Relaxed point defects in CaAl2Te4 (I422)

Each is one defect in a periodic cell, named by the atoms that it adds and removes. Nearby atoms may have rearranged, and its site needn't be the most stable one. Unless it was free, the lattice is the bulk crystal's, which may come from another functional.

One Ca vacancy (Al18Ca8Te36), relaxed in r2SCAN:
62
Lattice="-4.0938 4.0938 -10.0521 -20.4689 4.0938 -16.7535 -8.1876 16.3752 -6.7014" pbc="T T T"
Te -27.28 17.93 -28.522
Ca -24.57 16.453 -26.751
Al -24.623 20.458 -26.798
Te -23.17 13.799 -25.18
Te -26.026 18.998 -25.16
Te -23.242 21.916 -25.099
Al -24.625 12.352 -23.543
Al -20.497 8.281 -23.41
Ca -20.719 20.435 -23.433
Al -24.732 20.497 -23.432
Te -19.026 9.703 -21.761
Te -23.151 10.976 -21.828
Te -21.902 14.965 -21.827
Te -19.107 17.876 -21.799
Te -23.23 19.071 -21.764
Te -21.901 6.817 -21.68
Ca -16.583 16.348 -20.266
Al -24.607 12.388 -20.158
Ca -24.588 16.454 -20.178
Al -20.427 8.281 -20.06
Al -20.523 16.411 -20.117
Ca -16.43 8.229 -20.028
Te -14.902 13.802 -18.453
Te -19.076 14.964 -18.458
Te -19 6.849 -18.437
Te -21.975 9.646 -18.435
Te -17.748 10.913 -18.436
Te -21.936 17.833 -18.43
Te -17.835 18.974 -18.387
Al -20.496 8.206 -16.779
Al -16.335 12.365 -16.773
Al -12.305 8.139 -16.727
Al -12.162 16.507 -16.598
Te -10.865 9.656 -15.121
Te -14.893 10.912 -15.129
Te -17.813 13.753 -15.101
Te -13.702 15.024 -15.089
Te -17.838 5.604 -15.002
Te -13.751 6.798 -15.011
Te -10.815 17.912 -14.927
Te -14.999 18.722 -14.758
Ca -16.389 8.18 -13.492
Al -12.238 8.216 -13.396
Al -16.374 12.303 -13.445
Al -12.271 16.417 -13.357
Te -13.717 9.643 -11.751
Te -9.657 10.931 -11.783
Te -10.924 14.761 -11.827
Te -10.766 6.831 -11.715
Al -8.231 12.389 -10.157
Al -12.243 8.248 -10.07
Al -12.159 16.148 -10.001
Al -8.045 3.664 -9.906
Te -9.423 5.454 -8.543
Te -5.623 6.85 -8.409
Te -6.854 11.01 -8.401
Te -9.847 13.611 -8.31
Te -10.052 16.468 -8.256
Ca -8.128 8.265 -6.76
Te -5.55 9.714 -5.097
Te -5.323 1.442 -4.785
Ca -4.092 4.334 -3.696
